Relaxed surfaces of CoIn4 (P4/mmm)

Miller indices refer to the conventional cell with roughly a = 4.4 Å, c = 6.0 Å. A slab's termination, or an adsorbate's site, needn't be the most stable one. Unless it was free, the lattice is the bulk crystal's, which may come from another functional.

A (001) slab (4 Co and 16 In atoms), relaxed in r2SCAN with the first 8 atoms held:
20
Lattice="6.2442 0 0 0 6.2442 0 0 0 23.3666" pbc="T T F"
In 1.561 1.561 10.211
In 4.683 1.561 10.211
In 1.561 4.683 10.211
In 4.683 4.683 10.211
In 1.561 1.561 13.155
In 4.683 1.561 13.155
In 1.561 4.683 13.155
In 4.683 4.683 13.155
In 1.561 1.561 7.176
In 4.683 1.561 7.176
In 1.561 4.683 7.176
In 4.683 4.683 7.176
Co 0 0 8.684
Co 3.122 3.122 8.684
Co 0 0 14.683
Co 3.122 3.122 14.683
In 1.561 1.561 16.191
In 4.683 1.561 16.191
In 1.561 4.683 16.191
In 4.683 4.683 16.191

A (211) slab (12 Co and 48 In atoms), relaxed in r2SCAN with the first 20 atoms held:
60
Lattice="8.6494 0 0 -3.7752 14.388 0 0 0 24.6688" pbc="T T F"
In 2.546 4.382 10.92
In 6.836 4.414 10.936
In 0.658 11.576 10.92
In 4.949 11.608 10.936
Co 6.762 1.774 11.397
Co 4.874 8.968 11.397
In 4.8 6.328 11.858
In 0.441 6.36 11.873
In 2.912 13.522 11.858
In -1.447 13.554 11.873
In 0.292 1.081 12.796
In 4.582 1.113 12.811
In -1.596 8.275 12.796
In 2.695 8.307 12.811
Co 2.62 5.667 13.272
Co 0.733 12.861 13.272
In 2.546 3.027 13.733
In 6.836 3.059 13.748
In 0.658 10.221 13.733
In 4.949 10.253 13.748
In 5.839 3.123 7.142
In 3.952 10.317 7.142
In 2.278 5.989 7.7
In 0.391 13.183 7.7
In 2.598 3.155 7.772
In 0.711 10.349 7.772
Co 4.366 1.294 7.963
Co 2.478 8.488 7.963
In 6.778 5.653 8.182
In 4.891 12.847 8.182
In 2.114 0.449 9.008
In 6.586 0.397 8.973
In 0.226 7.643 9.008
In 4.698 7.591 8.973
Co 0.383 5.055 9.496
Co -1.505 12.249 9.496
In 0.134 2.434 9.841
In -1.753 9.628 9.841
In 4.586 2.495 10.175
In 2.698 9.689 10.175
In 4.796 4.946 14.493
In 2.908 12.14 14.493
In 0.599 5.007 14.828
In -1.289 12.201 14.828
Co 0.35 2.386 15.172
Co -1.537 9.58 15.172
In -1.381 6.992 15.661
In 2.796 7.044 15.696
In -3.269 14.186 15.661
In 0.909 14.238 15.696
In 2.604 1.788 16.487
In 0.716 8.982 16.487
Co 5.016 6.147 16.706
Co 3.129 13.341 16.706
In 6.784 4.286 16.897
In 4.896 11.48 16.897
In 7.104 1.452 16.969
In 5.216 8.646 16.969
In 3.543 4.318 17.527
In 1.655 11.512 17.527

A (101) slab (6 Co and 24 In atoms), relaxed in r2SCAN:
30
Lattice="8.6494 0 0 4.1415 7.5934 0 0 0 23.2518" pbc="T T F"
In 10.327 3.564 7.205
In 8.073 7.36 7.205
In 0.12 0.072 7.563
In 6.516 3.868 7.563
Co 2.162 1.284 8.28
Co 8.558 5.08 8.28
In 4.308 2.557 8.786
In 10.703 6.354 8.786
In 8.729 2.615 9.422
In 6.475 6.411 9.422
In 6.493 1.288 10.555
In 4.24 5.084 10.555
In 2.41 1.431 10.908
In 8.805 5.227 10.908
Co 4.508 2.676 11.626
Co 10.903 6.473 11.626
In 0.21 0.125 12.344
In 6.606 3.922 12.344
In 4.776 0.268 12.697
In 2.522 4.065 12.697
In 8.936 2.737 13.829
In 6.682 6.534 13.829
In 4.708 2.795 14.466
In 11.103 6.592 14.466
Co 0.458 0.272 14.972
Co 6.853 4.068 14.972
In 2.5 1.484 15.689
In 8.895 5.281 15.689
In 7.338 1.789 16.047
In 5.084 5.585 16.047

A (103) slab (12 Co and 48 In atoms), relaxed in r2SCAN:
60
Lattice="8.8306 0 0 4.4153 14.5353 0 0 0 26.202" pbc="T T F"
In 6.62 12.782 7.231
In 11.035 12.782 7.231
In 4.413 10.298 8.093
In 8.829 10.298 8.093
Co 4.412 12.818 8.522
Co 8.827 12.818 8.522
In 6.621 8.309 9.001
In 11.036 8.309 9.001
In 4.414 0.722 9.178
In 8.829 0.722 9.178
In 4.414 6.279 9.986
In 8.829 6.279 9.986
In 6.621 13.252 10.112
In 11.036 13.252 10.112
Co 4.413 8.865 10.408
Co 8.828 8.865 10.408
In 2.207 4.375 10.913
In 6.622 4.375 10.913
In 4.413 11.467 10.874
In 8.828 11.467 10.874
In 4.415 2.352 11.608
In 8.831 2.352 11.608
In 6.621 9.528 11.797
In 11.036 9.528 11.797
Co 4.415 4.914 12.294
Co 8.83 4.914 12.294
In 2.208 0.346 12.484
In 6.623 0.346 12.484
In 4.414 7.532 12.755
In 8.829 7.532 12.755
In 4.417 12.838 13.447
In 8.832 12.838 13.447
In 2.207 5.488 13.717
In 6.623 5.488 13.717
Co 4.416 0.92 13.908
Co 8.831 0.92 13.908
In 6.625 10.841 14.405
In 11.04 10.841 14.405
In 4.415 3.482 14.594
In 8.831 3.482 14.594
In 2.208 1.459 15.289
In 6.624 1.459 15.289
In 4.418 8.902 15.328
In 8.833 8.902 15.328
Co 4.418 11.504 15.794
Co 8.833 11.504 15.794
In 2.21 7.117 16.09
In 6.625 7.117 16.09
In 4.416 14.09 16.216
In 8.832 14.09 16.216
In 4.417 5.112 17.024
In 8.832 5.112 17.024
In 6.625 12.061 17.201
In 11.04 12.061 17.201
Co 4.419 7.552 17.68
Co 8.834 7.552 17.68
In 4.417 10.072 18.109
In 8.833 10.072 18.109
In 6.626 7.588 18.971
In 11.041 7.588 18.971

A (312) slab (10 Co and 40 In atoms), relaxed in r2SCAN with the first 20 atoms held:
50
Lattice="8.6494 0 0 0.3663 10.6615 0 0 0 25.7484" pbc="T T F"
In 0.292 4.325 10.966
In 4.582 4.353 10.987
Co 0.366 7.004 10.976
In 0.441 9.684 10.987
In 4.8 9.655 10.966
In 6.687 0.745 12.231
Co 6.762 3.425 12.242
In 2.546 6.076 12.231
In 2.329 0.774 12.252
In 6.836 6.104 12.252
In 0.292 2.496 13.496
In 4.582 2.525 13.517
In 4.8 7.827 13.496
In 0.441 7.856 13.517
Co 4.874 10.507 13.507
In 2.546 4.247 14.762
In 6.836 4.276 14.782
Co 2.62 6.927 14.772
In 2.695 9.607 14.782
In 7.053 9.578 14.762
In 6.468 4.578 7.194
In 2.418 4.357 7.38
Co 6.809 7.182 7.431
In 5.126 9.111 7.537
In 8.781 8.994 7.613
In 4.14 1.164 8.055
In 0.284 6.002 8.345
In 0.172 1.065 8.544
Co 4.519 3.603 8.496
In 4.532 6.264 8.537
In 6.634 2.582 9.647
In 2.46 7.895 9.6
Co 2.638 10.564 9.649
In 2.385 2.61 9.908
In 6.843 7.944 9.936
In 0.234 0.66 15.84
In 4.793 5.987 15.812
In 4.636 0.688 16.102
Co 0.348 3.367 16.099
In 0.527 6.036 16.149
In 2.447 2.205 17.204
In 7.103 7.668 17.211
Co 7.117 10.329 17.253
In 2.703 7.93 17.403
In 7.131 2.105 17.694
In 2.857 4.937 18.135
In 6.512 4.82 18.209
Co 4.828 6.75 18.318
In 0.569 9.573 18.368
In 5.168 9.354 18.556

A (114) slab (8 Co and 32 In atoms), relaxed in r2SCAN:
40
Lattice="6.2442 0 0 0 13.8485 0 0 0 25.1787" pbc="T T F"
In 1.577 0.663 7.265
In 4.667 0.663 7.265
Co 0 2.518 8.149
In 1.508 11.603 8.535
In 4.736 11.603 8.535
In 1.616 4.449 8.561
In 4.629 4.449 8.561
Co 3.122 13.538 9.228
In 1.61 8.746 9.827
In 4.634 8.746 9.827
In 1.562 1.691 10.106
In 4.682 1.691 10.106
Co 0 10.698 10.537
In 1.54 5.951 11.153
In 4.704 5.951 11.153
In 1.565 12.738 11.339
In 4.679 12.738 11.339
Co 3.122 7.936 11.899
In 1.577 3.219 12.567
In 4.667 3.219 12.567
In 1.545 9.943 12.61
In 4.699 9.943 12.61
Co 0 5.226 13.277
In 1.557 0.424 13.837
In 4.687 0.424 13.837
In 1.582 7.211 14.023
In 4.662 7.211 14.023
Co 3.122 2.464 14.64
In 1.56 11.471 15.07
In 4.684 11.471 15.07
In 1.512 4.416 15.349
In 4.732 4.416 15.349
Co 0 13.472 15.948
In 1.614 1.558 16.641
In 4.631 1.558 16.641
In 1.507 8.713 16.615
In 4.738 8.713 16.615
Co 3.122 10.644 17.027
In 1.545 12.499 17.911
In 4.7 12.499 17.911

A (102) slab (10 Co and 40 In atoms), relaxed in r2SCAN:
50
Lattice="8.8306 0 0 0 10.6678 0 0 0 26.7664" pbc="T T F"
In 2.208 2.922 7.248
In 6.623 2.922 7.248
In 0 0.683 8.447
In 4.415 0.683 8.447
Co 0 3.235 8.484
Co 4.415 3.235 8.484
In 0 5.737 8.655
In 4.415 5.737 8.655
In 2.208 9.582 9.642
In 6.623 9.582 9.642
In 2.208 3.967 9.988
In 6.623 3.967 9.988
In 0 7.697 10.798
In 4.415 7.697 10.798
Co 0 10.33 10.941
Co 4.415 10.33 10.941
In 0 2.297 11.013
In 4.415 2.297 11.013
In 2.208 5.939 12.096
In 6.623 5.939 12.096
In 2.208 0.523 12.212
In 6.623 0.523 12.212
In 0 4.091 13.346
In 4.415 4.091 13.346
Co 0 6.716 13.383
Co 4.415 6.716 13.383
In 0 9.34 13.42
In 4.415 9.34 13.42
In 2.208 2.241 14.554
In 6.623 2.241 14.554
In 2.208 7.493 14.67
In 6.623 7.493 14.67
In 0 0.467 15.754
In 4.415 0.467 15.754
Co 0 3.102 15.826
Co 4.415 3.102 15.826
In 0 5.734 15.968
In 4.415 5.734 15.968
In 2.208 9.465 16.779
In 6.623 9.465 16.779
In 2.208 3.85 17.125
In 6.623 3.85 17.125
In 0 7.695 18.112
In 4.415 7.695 18.112
In 0 2.08 18.32
In 4.415 2.08 18.32
Co 0 10.196 18.283
Co 4.415 10.196 18.283
In 2.208 10.51 19.519
In 6.623 10.51 19.519

A (212) slab (14 Co and 56 In atoms), relaxed in r2SCAN:
70
Lattice="10.6678 0 0 -3.9519 13.2727 0 0 0 25.85" pbc="T T F"
In 9.589 3.343 7.635
In 2.279 9.98 7.635
In 2.541 5.433 7.984
In 5.898 12.069 7.984
Co -0.084 5.561 8.292
In 8.033 5.955 8.258
Co 3.274 12.197 8.292
In 0.723 12.592 8.258
In 7.906 1.356 8.714
In 0.597 7.992 8.714
In 3.061 1.631 9.009
In 6.419 8.268 9.009
In 6.236 3.83 9.417
In -1.074 10.466 9.417
Co 3.652 3.963 9.84
Co 7.01 10.599 9.84
In 1.025 3.818 9.955
In 4.383 10.454 9.955
In 4.464 6.404 10.287
In -2.845 13.041 10.287
In -0.781 6.318 10.75
In 2.577 12.955 10.75
In 9.86 2.009 11.144
In 2.55 8.646 11.144
Co 7.294 2.085 11.35
Co -0.016 8.721 11.35
In 4.736 2.239 11.54
In -2.573 8.875 11.54
In 7.976 4.531 11.937
In 0.666 11.167 11.937
In 2.887 4.597 12.272
In 6.245 11.233 12.272
In 2.913 0.303 12.717
In 6.271 6.939 12.717
Co 0.297 0.327 12.925
Co 3.655 6.963 12.925
In 8.348 0.352 13.133
In 1.039 6.988 13.133
In 1.065 2.694 13.578
In 4.423 9.33 13.578
In 6.644 2.76 13.913
In -0.666 9.396 13.913
In -0.784 5.052 14.31
In 2.573 11.688 14.31
Co 7.326 5.206 14.5
Co 0.016 11.842 14.5
In 4.76 5.281 14.706
In -2.55 11.918 14.706
In 4.732 0.972 15.1
In 8.09 7.609 15.1
In 10.155 0.886 15.563
In 2.845 7.523 15.563
In 2.927 3.472 15.895
In 6.285 10.109 15.895
Co 0.3 3.328 16.01
Co 3.658 9.964 16.01
In 8.384 3.461 16.433
In 1.074 10.097 16.433
In 0.891 5.659 16.841
In 4.249 12.295 16.841
In 6.713 5.934 17.136
In -0.597 12.571 17.136
In 6.587 1.335 17.592
Co 4.036 1.73 17.558
In -0.723 7.972 17.592
Co 7.394 8.366 17.558
In 1.411 1.858 17.866
In 4.769 8.494 17.866
In 5.031 3.947 18.215
In -2.279 10.584 18.215

A (203) slab (14 Co and 56 In atoms), relaxed in r2SCAN with the first 30 atoms held:
70
Lattice="8.8306 0 0 4.4153 17.8533 0 0 0 25.4776" pbc="T T F"
In 4.415 0.119 10.907
In 8.831 0.119 10.907
In 6.623 9.045 10.907
In 11.038 9.045 10.907
Co 4.415 15.314 11.259
Co 8.831 15.314 11.259
In 2.208 3.73 11.611
In 6.623 3.73 11.611
In 4.415 12.657 11.611
In 8.831 12.657 11.611
In 4.415 7.407 12.387
In 8.831 7.407 12.387
In 6.623 16.334 12.387
In 11.038 16.334 12.387
Co 4.415 4.75 12.739
Co 8.831 4.75 12.739
In 4.415 2.092 13.091
In 8.831 2.092 13.091
In 6.623 11.019 13.091
In 11.038 11.019 13.091
In 2.208 5.769 13.867
In 6.623 5.769 13.867
In 4.415 14.696 13.867
In 8.831 14.696 13.867
Co 4.415 12.039 14.219
Co 8.831 12.039 14.219
In 2.208 0.454 14.571
In 6.623 0.454 14.571
In 4.415 9.381 14.571
In 8.831 9.381 14.571
In 2.208 0.006 7.188
In 6.623 0.006 7.188
In 4.418 3.166 8.126
In 8.834 3.166 8.126
Co 4.415 0.646 8.325
Co 8.831 0.646 8.325
In 2.209 7.158 8.684
In 6.624 7.158 8.684
In 4.412 15.949 8.675
In 8.827 15.949 8.675
In 4.414 10.594 9.51
In 8.829 10.594 9.51
In 2.208 1.633 9.619
In 6.623 1.633 9.619
Co 4.416 8.031 9.835
Co 8.831 8.031 9.835
In 4.41 5.385 10.025
In 8.825 5.385 10.025
In 6.622 14.339 10.1
In 11.037 14.339 10.1
In 6.624 13.014 15.378
In 11.039 13.014 15.378
In 4.421 4.115 15.452
In 8.836 4.115 15.452
Co 4.415 1.469 15.643
Co 8.83 1.469 15.643
In 2.207 7.867 15.859
In 6.623 7.867 15.859
In 4.417 16.759 15.968
In 8.832 16.759 15.968
In 2.207 2.342 16.794
In 6.622 2.342 16.794
In 4.419 11.404 16.802
In 8.834 11.404 16.802
Co 4.415 8.854 17.152
Co 8.831 8.854 17.152
In 4.412 6.334 17.352
In 8.828 6.334 17.352
In 6.623 9.494 18.29
In 11.038 9.494 18.29

A (112) slab (6 Co and 24 In atoms), relaxed in r2SCAN:
30
Lattice="6.2442 0 0 0 8.6494 0 0 0 25.1773" pbc="T T F"
In 1.614 2.147 7.145
In 4.63 2.147 7.145
In 1.611 6.187 7.25
In 4.633 6.187 7.25
Co 0 4.193 7.407
In 1.513 8.401 9.25
In 4.731 8.401 9.25
Co 3.122 1.879 9.412
In 1.557 4.018 9.529
In 4.687 4.018 9.529
In 1.573 6.19 11.443
In 4.671 6.19 11.443
In 1.554 1.732 11.592
In 4.69 1.732 11.592
Co 0 8.285 11.557
In 1.568 3.931 13.582
In 4.676 3.931 13.582
Co 3.122 6.028 13.62
In 1.549 8.124 13.734
In 4.695 8.124 13.734
In 1.566 1.647 15.647
In 4.679 1.647 15.647
Co 0 3.784 15.763
In 1.609 5.91 15.927
In 4.635 5.91 15.927
Co 3.122 1.47 17.771
In 1.511 8.127 17.925
In 4.733 8.127 17.925
In 1.507 3.515 18.032
In 4.737 3.515 18.032

A (113) slab (14 Co and 56 In atoms), relaxed in r2SCAN with the first 22 atoms held:
70
Lattice="6.2442 0 0 0 22.2305 0 0 0 25.3085" pbc="T T F"
Co 0 6.445 10.973
Co 3.122 17.561 10.973
In 1.561 8.58 11.414
In 4.683 8.58 11.414
In 1.561 19.695 11.414
In 4.683 19.695 11.414
In 1.561 1.68 12.213
In 4.683 1.68 12.213
In 1.561 12.796 12.213
In 4.683 12.796 12.213
Co 3.122 3.815 12.654
Co 0 14.93 12.654
In 1.561 5.949 13.095
In 4.683 5.949 13.095
In 1.561 17.064 13.095
In 4.683 17.064 13.095
In 1.561 10.165 13.894
In 4.683 10.165 13.894
In 1.561 21.28 13.894
In 4.683 21.28 13.894
Co 0 1.184 14.335
Co 3.122 12.299 14.335
In 1.551 9.737 7.172
In 4.693 9.737 7.172
In 1.571 20.853 7.172
In 4.673 20.853 7.172
Co 3.122 0.626 7.809
Co 0 11.742 7.809
In 1.509 2.619 7.998
In 4.735 2.619 7.998
In 1.613 13.734 7.998
In 4.632 13.734 7.998
In 1.508 6.995 8.824
In 4.736 6.995 8.824
In 1.614 18.11 8.824
In 4.63 18.11 8.824
Co 3.122 9.036 9.211
Co 0 20.151 9.211
In 1.55 0.05 9.819
In 4.694 0.05 9.819
In 1.572 11.165 9.819
In 4.672 11.165 9.819
In 1.585 4.323 10.474
In 4.66 4.323 10.474
In 1.537 15.439 10.474
In 4.707 15.439 10.474
In 1.585 3.306 14.835
In 4.66 3.306 14.835
In 1.537 14.421 14.835
In 4.707 14.421 14.835
In 1.55 7.58 15.489
In 4.694 7.58 15.489
In 1.572 18.695 15.489
In 4.672 18.695 15.489
Co 0 9.708 16.098
Co 3.122 20.824 16.098
In 1.508 0.634 16.485
In 4.736 0.634 16.485
In 1.614 11.749 16.485
In 4.63 11.749 16.485
In 1.509 5.01 17.31
In 4.735 5.01 17.31
In 1.613 16.125 17.31
In 4.632 16.125 17.31
Co 3.122 7.003 17.5
Co 0 18.118 17.5
In 1.571 9.007 18.136
In 4.673 9.007 18.136
In 1.551 20.122 18.136
In 4.693 20.122 18.136
